Relaxed structures: F-43m ZnS(111)A on P-3m1 ZrSe2(0001)

4 cells of ZnS(111)A on 4 of ZrSe2(0001), with [1-10] along [11-20]; the film is strained by +0.0% and +0.0% in the plane and +0.1% along its normal. The learned potential PET-MAD placed the film on the substrate, for up to three pairs of terminations. DFT then relaxed up to 6 Å on each side of the interface, with the rest of the substrate held and the rest of the film rigid, and the same atoms of each slab alone.

The interface (32 S, 32 Se, 32 Zn and 16 Zr atoms), relaxed in r2SCAN+rVV10:
112
Lattice="7.5918 0 0 -3.7959 6.5747 0 0 0 61.44" pbc="T T F"
Se 1.899 1.095 6.975
Se 5.695 1.095 6.975
Se 0.001 4.383 6.975
Se 3.797 4.383 6.975
Zr 1.893 3.279 8.537
Zr 5.689 3.279 8.537
Zr -0.005 6.566 8.537
Zr 3.791 6.566 8.537
Se -0.002 2.193 10.095
Se 3.794 2.193 10.095
Se -1.899 5.48 10.095
Se 1.897 5.48 10.095
Se 1.898 1.096 13.113
Se 5.694 1.096 13.113
Se 0 4.383 13.113
Se 3.796 4.383 13.113
Zr 0 0 14.681
Zr 3.796 0 14.681
Zr -1.898 3.287 14.681
Zr 1.898 3.287 14.681
Se 0 2.192 16.248
Se 3.796 2.192 16.248
Se -1.898 5.479 16.248
Se 1.898 5.479 16.248
Se 1.898 1.096 19.306
Se 5.694 1.096 19.306
Se 0 4.383 19.306
Se 3.796 4.383 19.306
Zr 0 0 20.873
Zr 3.796 0 20.873
Zr -1.898 3.287 20.873
Zr 1.898 3.287 20.873
Se 0 2.192 22.441
Se 3.796 2.192 22.441
Se -1.898 5.479 22.441
Se 1.898 5.479 22.441
Se 1.925 1.086 25.443
Se 5.715 1.085 25.444
Se 0.025 4.379 25.444
Se 3.821 4.375 25.467
Zr 0.022 0.013 27.011
Zr -1.858 3.27 27.012
Zr 1.902 3.269 27.012
Zr 0.022 6.567 26.994
Se 0.021 2.186 28.585
Se 3.817 2.181 28.578
Se -1.872 5.475 28.578
Se 1.915 5.476 28.579
Zn 3.826 2.063 31.38
Zn -1.763 5.534 31.38
Zn 1.829 5.53 31.375
S 1.795 1.167 31.657
S 5.855 1.165 31.657
S 0.031 4.226 31.657
S 3.827 4.376 31.704
Zn 1.926 1.091 33.969
Zn 5.738 1.092 33.969
Zn 0.035 4.365 33.969
Zn 3.831 4.374 34.062
S -1.858 3.276 34.795
S 1.928 3.275 34.795
S -3.761 6.572 34.795
S 0.035 6.566 34.779
Zn -1.862 3.278 37.113
Zn 1.934 3.278 37.113
Zn -3.76 6.565 37.113
Zn 0.036 6.565 37.113
S 0.036 2.182 37.889
S 3.832 2.182 37.889
S -1.862 5.469 37.889
S 1.934 5.469 37.889
Zn 0.036 2.182 40.217
Zn 3.832 2.182 40.217
Zn -1.862 5.469 40.217
Zn 1.934 5.469 40.217
S 1.934 1.086 40.992
S 5.73 1.086 40.992
S 0.036 4.374 40.992
S 3.832 4.374 40.992
Zn 1.934 1.086 43.32
Zn 5.73 1.086 43.32
Zn 0.036 4.374 43.32
Zn 3.832 4.374 43.32
S -1.862 3.278 44.096
S 1.934 3.278 44.096
S -3.76 6.565 44.096
S 0.036 6.565 44.096
Zn -1.862 3.278 46.423
Zn 1.934 3.278 46.423
Zn -3.76 6.565 46.423
Zn 0.036 6.565 46.423
S 0.036 2.182 47.199
S 3.832 2.182 47.199
S -1.862 5.469 47.199
S 1.934 5.469 47.199
Zn 0.123 2.234 49.517
Zn 3.745 2.235 49.518
Zn 1.935 5.371 49.517
Zn -1.861 5.471 49.558
S 5.73 1.089 49.934
S 1.934 1.083 50.404
S 0.032 4.378 50.403
S 3.837 4.379 50.405
Zn 5.732 1.082 52.104
Zn 1.934 1.211 52.809
Zn 0.141 4.315 52.811
Zn 3.728 4.317 52.813
S 3.929 0.049 53.422
S 7.53 0.052 53.422
S 5.73 3.165 53.419
S 1.933 3.28 53.719
Zn 5.726 1.092 54.475

The strained slab of F-43m ZnS(111)A alone (32 S and 32 Zn atoms), relaxed in r2SCAN+rVV10:
64
Lattice="7.5918 0 0 -3.7959 6.5747 0 0 0 36" pbc="T T F"
Zn 3.833 2.053 6.535
Zn -1.745 5.541 6.537
Zn 1.82 5.539 6.535
S 1.796 1.17 6.635
S 5.87 1.169 6.636
S 0.037 4.216 6.632
S 3.835 4.377 6.679
Zn 1.927 1.093 8.958
Zn 5.747 1.095 8.958
Zn 0.041 4.358 8.956
Zn 3.837 4.374 9.058
S -1.852 3.276 9.787
S 1.934 3.274 9.785
S -3.756 6.572 9.786
S 0.041 6.564 9.768
Zn -1.855 3.275 12.103
Zn 1.941 3.275 12.103
Zn -3.753 6.563 12.103
Zn 0.043 6.563 12.103
S 0.043 2.179 12.879
S 3.839 2.179 12.879
S -1.855 5.467 12.879
S 1.941 5.467 12.879
Zn 0.043 2.179 15.207
Zn 3.839 2.179 15.207
Zn -1.855 5.467 15.207
Zn 1.941 5.467 15.207
S 1.941 1.084 15.982
S 5.737 1.084 15.982
S 0.043 4.371 15.982
S 3.839 4.371 15.982
Zn 1.941 1.084 18.31
Zn 5.737 1.084 18.31
Zn 0.043 4.371 18.31
Zn 3.839 4.371 18.31
S -1.855 3.275 19.086
S 1.941 3.275 19.086
S -3.753 6.563 19.086
S 0.043 6.563 19.086
Zn -1.855 3.275 21.413
Zn 1.941 3.275 21.413
Zn -3.753 6.563 21.413
Zn 0.043 6.563 21.413
S 0.043 2.179 22.189
S 3.839 2.179 22.189
S -1.855 5.467 22.189
S 1.941 5.467 22.189
Zn 0.129 2.232 24.507
Zn 3.752 2.233 24.508
Zn 1.942 5.369 24.507
Zn -1.855 5.468 24.548
S 5.737 1.086 24.924
S 1.941 1.08 25.394
S 0.039 4.376 25.393
S 3.844 4.376 25.395
Zn 5.739 1.079 27.094
Zn 1.941 1.208 27.799
Zn 0.147 4.312 27.801
Zn 3.735 4.315 27.803
S 3.936 0.047 28.412
S 7.537 0.05 28.412
S 5.737 3.162 28.409
S 1.94 3.277 28.709
Zn 5.733 1.089 29.465

The interface (32 S, 32 Se, 32 Zn and 16 Zr atoms), relaxed in r2SCAN+rVV10:
112
Lattice="7.5918 0 0 -3.7959 6.5747 0 0 0 60.48" pbc="T T F"
Se 1.899 1.095 6.838
Se 5.695 1.095 6.838
Se 0.001 4.383 6.838
Se 3.797 4.383 6.838
Zr 1.893 3.279 8.4
Zr 5.689 3.279 8.4
Zr -0.005 6.566 8.4
Zr 3.791 6.566 8.4
Se -0.002 2.193 9.957
Se 3.794 2.193 9.957
Se -1.899 5.48 9.957
Se 1.897 5.48 9.957
Se 1.898 1.096 12.976
Se 5.694 1.096 12.976
Se 0 4.383 12.976
Se 3.796 4.383 12.976
Zr 0 0 14.544
Zr 3.796 0 14.544
Zr -1.898 3.287 14.544
Zr 1.898 3.287 14.544
Se 0 2.192 16.111
Se 3.796 2.192 16.111
Se -1.898 5.479 16.111
Se 1.898 5.479 16.111
Se 1.898 1.096 19.169
Se 5.694 1.096 19.169
Se 0 4.383 19.169
Se 3.796 4.383 19.169
Zr 0 0 20.736
Zr 3.796 0 20.736
Zr -1.898 3.287 20.736
Zr 1.898 3.287 20.736
Se 0 2.192 22.304
Se 3.796 2.192 22.304
Se -1.898 5.479 22.304
Se 1.898 5.479 22.304
Se -0.128 4.192 25.127
Se 1.564 0.994 25.374
Se 5.764 0.99 25.371
Se 3.668 4.374 25.421
Zr -0.134 6.452 26.437
Zr 1.775 3.186 26.804
Zr 5.566 3.184 26.799
Zr 3.661 6.361 27.385
Se -1.651 5.335 28.262
Se 1.373 5.332 28.253
Se 3.665 2.146 28.433
Se -0.136 2.231 28.583
S 3.641 5.636 29.773
Zn 3.6 2.557 31.048
Zn -0.207 2.57 31.191
Zn -2.261 5.907 31.322
Zn 1.884 5.886 31.285
S 3.602 0.322 31.803
S 1.713 3.631 31.913
S 5.47 3.636 31.927
S -0.214 0.57 32.335
Zn 3.554 0.331 34.186
Zn 1.661 3.632 34.265
Zn 5.444 3.635 34.274
Zn 7.343 0.429 34.58
S -0.241 4.733 35.049
S 1.73 1.471 35.124
S 5.372 1.474 35.127
S 3.55 4.742 35.094
Zn 1.654 1.463 37.425
Zn 5.45 1.463 37.425
Zn -0.244 4.75 37.425
Zn 3.552 4.75 37.425
S -0.244 2.559 38.201
S 3.552 2.559 38.201
S -2.142 5.846 38.201
S 1.654 5.846 38.201
Zn -0.244 2.559 40.528
Zn 3.552 2.559 40.528
Zn -2.142 5.846 40.528
Zn 1.654 5.846 40.528
S 3.552 0.367 41.304
S 7.348 0.367 41.304
S 1.654 3.655 41.304
S 5.45 3.655 41.304
Zn 3.552 0.367 43.632
Zn 7.348 0.367 43.632
Zn 1.654 3.655 43.632
Zn 5.45 3.655 43.632
S 1.654 1.463 44.407
S 5.45 1.463 44.407
S -0.244 4.75 44.407
S 3.552 4.75 44.407
Zn 1.654 1.463 46.735
Zn 5.45 1.463 46.735
Zn -0.244 4.75 46.735
Zn 3.552 4.75 46.735
S -0.244 2.559 47.511
S 3.552 2.559 47.511
S -2.142 5.846 47.511
S 1.654 5.846 47.511
Zn -0.227 2.57 49.839
Zn 3.531 2.568 49.84
Zn -2.145 5.845 49.828
Zn 1.652 5.827 49.84
S 3.563 0.375 50.621
S 7.332 0.377 50.621
S 5.447 3.637 50.621
S 1.652 3.656 50.595
Zn 0.134 0.149 52.885
Zn 3.164 0.149 52.886
Zn 1.649 3.659 52.941
Zn -2.146 4.1 52.884
S 1.65 1.506 53.817
S -0.214 4.734 53.819
S 3.515 4.735 53.816

The strained slab of F-43m ZnS(111)A alone (32 S and 32 Zn atoms), relaxed in r2SCAN+rVV10:
64
Lattice="7.5918 0 0 -3.7959 6.5747 0 0 0 38.4" pbc="T T F"
S 3.394 4.631 7.071
Zn 3.394 2.708 8.511
Zn -2.532 5.592 8.513
Zn 1.729 5.592 8.512
S 3.393 0.247 8.988
Zn -0.403 2.439 9.403
S 7.19 0.248 9.628
S 1.495 3.534 9.627
S 5.292 3.534 9.629
Zn 3.394 0.245 11.448
Zn 7.19 0.259 11.936
Zn 1.484 3.526 11.935
Zn 5.303 3.526 11.937
S 1.561 1.304 12.576
S 5.227 1.303 12.577
S 3.393 4.628 12.635
S -0.403 4.703 12.576
Zn 1.495 1.34 14.918
Zn 5.291 1.34 14.918
Zn -0.403 4.627 14.918
Zn 3.393 4.627 14.918
S -0.403 2.436 15.693
S 3.393 2.436 15.693
S -2.301 5.723 15.693
S 1.495 5.723 15.693
Zn -0.403 2.436 18.021
Zn 3.393 2.436 18.021
Zn -2.301 5.723 18.021
Zn 1.495 5.723 18.021
S 3.393 0.244 18.797
S 7.189 0.244 18.797
S 1.495 3.532 18.797
S 5.291 3.532 18.797
Zn 3.393 0.244 21.124
Zn 7.189 0.244 21.124
Zn 1.495 3.532 21.124
Zn 5.291 3.532 21.124
S 1.495 1.34 21.9
S 5.291 1.34 21.9
S -0.403 4.627 21.9
S 3.393 4.627 21.9
Zn 1.495 1.34 24.228
Zn 5.291 1.34 24.228
Zn -0.403 4.627 24.228
Zn 3.393 4.627 24.228
S -0.403 2.436 25.003
S 3.393 2.436 25.003
S -2.301 5.723 25.003
S 1.495 5.723 25.003
Zn -0.386 2.447 27.332
Zn 3.373 2.445 27.333
Zn -2.304 5.722 27.32
Zn 1.493 5.704 27.333
S 3.405 0.252 28.114
S 7.174 0.253 28.114
S 1.494 3.533 28.088
S 5.289 3.514 28.113
Zn 3.006 0.026 30.379
Zn 7.567 0.026 30.378
Zn 1.49 3.536 30.434
Zn 5.287 3.976 30.377
S 1.492 1.383 31.309
S -0.373 4.611 31.312
S 3.356 4.611 31.309
